Relaxed structures from a DFT study of the aqueous equilibrium [Mn(H2O)6]²⁺ + C2H7NO ⇌ [Mn(C2H7NO)(H2O)4]²⁺ + 2 H2O; ligand, in any protonation state: ethanolamine

They can include metastable forms and fragments. Learned potentials proposed many of the starting structures.

A dissolved species (2 C, 17 H, 1 Mn, 1 N and 6 O atoms, charge +2, sextet), relaxed in B3LYP-D4 in a continuum of water:
27
pbc="F F F"
Mn 0.538 -0.915 -0.224
N -1.52 -0.015 -0.157
C -1.878 1.077 0.779
C -1.289 2.424 0.403
O 0.145 2.429 0.532
H -1.78 0.266 -1.109
H -2.119 -0.819 0.05
H -2.972 1.211 0.812
H -1.55 0.792 1.79
H -1.561 2.683 -0.636
H -1.716 3.186 1.072
O -0.026 -2.088 -2.034
O -0.013 -2.669 1.04
O 2.551 -1.856 -0.468
O 1.342 0.848 -1.337
O 1.202 0.14 1.631
H 0.459 3.345 0.593
H 0.702 -2.365 -2.613
H -0.708 -1.732 -2.627
H -0.372 -2.476 1.921
H -0.622 -3.315 0.649
H 3.323 -1.281 -0.35
H 2.731 -2.644 0.07
H 0.972 1.607 -0.824
H 1.029 0.962 -2.249
H 2.157 0.118 1.8
H 0.972 1.085 1.488

A dissolved species (2 C, 15 H, 1 Mn, 1 N and 5 O atoms, charge +2, sextet), relaxed in B3LYP-D4 in a continuum of water:
24
pbc="F F F"
Mn -0.231 -0.271 -0.632
N -1.11 0.777 1.138
C -0.038 1.513 1.841
C 1.191 0.635 1.976
O 1.555 0.198 0.651
H -1.861 1.419 0.875
H -1.535 0.091 1.768
H -0.351 1.85 2.843
H 0.209 2.405 1.245
H 0.976 -0.246 2.604
H 2.02 1.201 2.426
O 1.007 -1.218 -2.203
O 0 1.649 -1.741
O -2.118 -0.618 -1.729
O -0.401 -2.283 0.319
H -0.265 1.664 -2.675
H 0.38 -2.601 0.8
H -2.921 -0.763 -1.202
H 1.49 -2.027 -1.969
H 2.278 -0.447 0.696
H -2.123 -1.315 -2.404
H 0.875 2.068 -1.714
H 1.648 -0.655 -2.667
H -0.676 -3.024 -0.245

A dissolved species (2 C, 13 H, 1 Mn, 1 N and 4 O atoms, charge +2, sextet), relaxed in B3LYP-D4 in a continuum of water:
21
pbc="F F F"
Mn -0.319 0.366 0.632
N -0.716 -0.007 -1.492
C 0.554 -0.354 -2.173
C 1.336 -1.34 -1.328
O 1.484 -0.752 -0.018
H -1.152 0.797 -1.951
H -1.386 -0.777 -1.586
H 1.134 0.572 -2.296
H 0.381 -0.787 -3.17
H 0.797 -2.298 -1.237
H 2.327 -1.524 -1.769
O 0.881 2.028 1.25
O -0.765 -1.107 2.124
O -2.12 1.521 1.046
H -2.965 1.208 0.684
H -0.059 -1.678 2.469
H 0.509 2.702 1.844
H -1.326 -0.879 2.883
H -2.309 1.794 1.959
H 1.798 1.888 1.539
H 1.915 -1.374 0.59

A dissolved species (2 C, 17 H, 1 Mn, 1 N and 6 O atoms, charge +2, sextet), relaxed in B3LYP-D4 in a continuum of water:
27
pbc="F F F"
Mn -0.3 -0.852 -0.574
N 1.525 0.378 -0.125
C 1.458 1.816 0.226
C 0.925 2.08 1.62
O -0.461 1.705 1.733
H 2.066 -0.115 0.593
H 2.083 0.285 -0.979
H 2.463 2.269 0.183
H 0.833 2.329 -0.52
H 1.029 3.154 1.833
H 1.514 1.519 2.368
O 0.797 -2.791 -0.507
O -2.109 -2.066 -1.066
O -1.626 0.948 -0.639
O 0.134 -0.775 -2.76
O -0.67 -1.018 1.625
H -0.852 2.148 2.502
H 1.171 -3.058 0.348
H 1.508 -2.927 -1.154
H -2.088 -3.004 -0.815
H -2.968 -1.735 -0.759
H -1.442 1.426 0.201
H -2.581 0.781 -0.651
H -0.564 -1.119 -3.342
H 0.373 0.09 -3.13
H -1.525 -1.395 1.884
H -0.692 -0.072 1.906

A dissolved species (2 C, 15 H, 1 Mn, 1 N and 5 O atoms, charge +2, sextet), relaxed in B3LYP-D4 in a continuum of water:
24
pbc="F F F"
Mn 0.166 1.104 0.564
N -0.373 0.219 -1.368
C -1.026 -1.114 -1.428
C -0.105 -2.271 -1.09
O 0.272 -2.266 0.3
H -1.001 0.899 -1.808
H 0.46 0.21 -1.967
H -1.89 -1.108 -0.747
H -1.405 -1.298 -2.446
H 0.805 -2.23 -1.715
H -0.637 -3.207 -1.317
O 1.502 2.787 0.326
O -0.905 -0.31 1.846
O 1.92 -0.174 0.901
O -1.362 2.558 1.081
H 0.582 -3.15 0.551
H 1.297 3.631 0.761
H 2.454 2.645 0.458
H -0.732 -0.288 2.8
H -0.637 -1.204 1.535
H 1.58 -1.076 0.688
H 2.697 -0.035 0.335
H -1.377 3.417 0.626
H -2.286 2.26 1.115

A dissolved species (2 C, 17 H, 1 Mn, 1 N and 6 O atoms, charge +2, sextet), relaxed in B3LYP-D4 in a continuum of water:
27
pbc="F F F"
Mn -0.445 -0.17 -1.124
N 1.03 -1.134 2.12
C 0.487 0.104 2.739
C 0.45 1.274 1.773
O -0.521 1.12 0.729
H 0.439 -1.478 1.236
H 1.045 -1.9 2.802
H 1.118 0.371 3.598
H -0.523 -0.123 3.109
H 1.421 1.401 1.273
H 0.232 2.19 2.341
O -0.356 -1.848 0.048
O -2.688 -0.079 -1.192
O -0.561 1.788 -2.239
O 1.785 0.081 -1.276
O -0.451 -1.092 -3.176
H 2.001 -0.995 1.814
H -1.416 1.176 1.102
H 0.003 -2.648 -0.361
H -3.167 -0.547 -0.491
H -3.098 0.8 -1.244
H -0.217 2.568 -1.775
H -0.149 1.808 -3.117
H 2.127 0.989 -1.292
H 2.312 -0.38 -0.603
H -1.199 -1.677 -3.381
H 0.342 -1.598 -3.414

A dissolved species with 12 outer waters (2 C, 39 H, 1 Mn, 1 N and 17 O atoms, charge +2, sextet), relaxed in B3LYP-D4 in a continuum of water:
60
pbc="F F F"
Mn -0.15 -0.016 0.427
N -1.394 1.223 1.834
C -0.59 2.373 2.298
C 0.81 1.92 2.667
O 1.394 1.279 1.52
H -2.252 1.556 1.388
H -1.688 0.657 2.633
H -1.046 2.877 3.166
H -0.535 3.102 1.476
H 0.78 1.204 3.505
H 1.422 2.785 2.966
O 1.43 -0.907 -0.83
O -0.435 1.591 -1.129
O -1.824 -1.145 -0.51
O 0.055 -1.558 2.014
H -0.38 1.236 -2.056
H 0.767 -2.24 2.007
H -2.65 -0.621 -0.714
H 2.152 -1.406 -0.368
H 2.228 0.79 1.783
H -1.502 -1.54 -1.354
H 0.317 2.223 -1.053
H 1.888 -0.265 -1.43
H -0.772 -2.089 2.031
O -0.334 -2.028 -2.614
H -0.211 -2.916 -2.982
H 0.433 -1.859 -2.018
O 1.725 -3.771 1.937
H 1.015 -4.336 1.53
H 1.97 -4.196 2.773
O -0.006 0.577 -3.617
H -0.171 -0.376 -3.452
H 0.953 0.686 -3.447
O 1.938 2.866 -0.628
H 2.182 3.784 -0.444
H 1.868 2.405 0.244
O -2.905 2.731 -0.672
H -3.144 3.348 -1.399
H -1.992 2.421 -0.873
O 2.546 0.951 -2.482
H 2.494 1.74 -1.892
H 3.472 0.877 -2.759
O -0.37 -5.091 0.854
H -1.082 -4.42 0.985
H -0.313 -5.22 -0.105
O -3.672 4.46 -2.72
H -3.264 5.338 -2.655
H -3.406 4.135 -3.595
O -2.163 -3.069 1.38
H -3.061 -3.171 1.728
H -2.217 -2.418 0.636
O 3.363 -2.203 0.531
H 2.864 -2.902 1.026
H 4.09 -2.648 0.07
O 3.565 -0.056 2.211
H 3.613 -0.834 1.604
H 4.381 0.443 2.058
O -4.04 0.294 -0.88
H -3.704 1.231 -0.843
H -4.443 0.2 -1.756

A dissolved species with 12 outer waters (2 C, 41 H, 1 Mn, 1 N and 18 O atoms, charge +2, sextet), relaxed in B3LYP-D4 in a continuum of water:
63
pbc="F F F"
Mn 0.225 -0.317 -0.007
N -1.516 1.077 0.352
C -1.432 2.356 1.09
C -0.695 3.448 0.337
O 0.689 3.125 0.152
H -1.934 1.252 -0.567
H -2.194 0.484 0.844
H -2.442 2.744 1.305
H -0.942 2.171 2.056
H -1.169 3.612 -0.648
H -0.779 4.383 0.913
O -1.216 -1.308 -1.456
O -0.215 -1.866 1.525
O 1.853 -1.69 -0.773
O 1.137 1.089 -1.532
O 1.457 0.849 1.46
H 1.206 3.954 -0.006
H -0.694 -1.765 -2.154
H -1.738 -0.618 -1.942
H -0.478 -1.508 2.42
H -1.02 -2.355 1.221
H 2.677 -1.185 -0.96
H 2.077 -2.388 -0.107
H 0.962 1.983 -1.148
H 0.768 1.042 -2.446
H 2.429 0.637 1.464
H 1.373 1.771 1.119
O -1.194 -0.907 3.822
H -2.03 -0.671 3.364
H -0.691 -0.07 3.959
O 0.161 0.472 -3.996
H 0.557 0.78 -4.825
H 0.403 -0.479 -3.905
O -3.601 -5.234 0.042
H -2.936 -5.898 -0.202
H -4.255 -5.273 -0.674
O -3.376 -0.653 2.104
H -4.322 -0.642 2.309
H -3.231 -1.45 1.54
O 3.715 0.23 -1.367
H 2.868 0.706 -1.554
H 4.258 0.294 -2.166
O 2.08 5.417 -0.24
H 2.308 5.57 -1.171
H 2.933 5.417 0.223
O -2.311 0.76 -2.818
H -3.065 0.594 -3.403
H -1.52 0.768 -3.405
O 4.071 0.221 1.342
H 4.138 0.274 0.36
H 4.659 0.913 1.679
O -2.564 -2.715 0.475
H -2.237 -2.33 -0.369
H -2.92 -3.612 0.275
O 2.069 -3.37 1.341
H 1.876 -4.31 1.21
H 1.202 -2.952 1.561
O 0.707 -2.125 -3.226
H 1.278 -2.127 -2.421
H 0.881 -2.954 -3.696
O 0.572 1.189 4.065
H 0.218 2.09 4.113
H 0.911 1.1 3.142
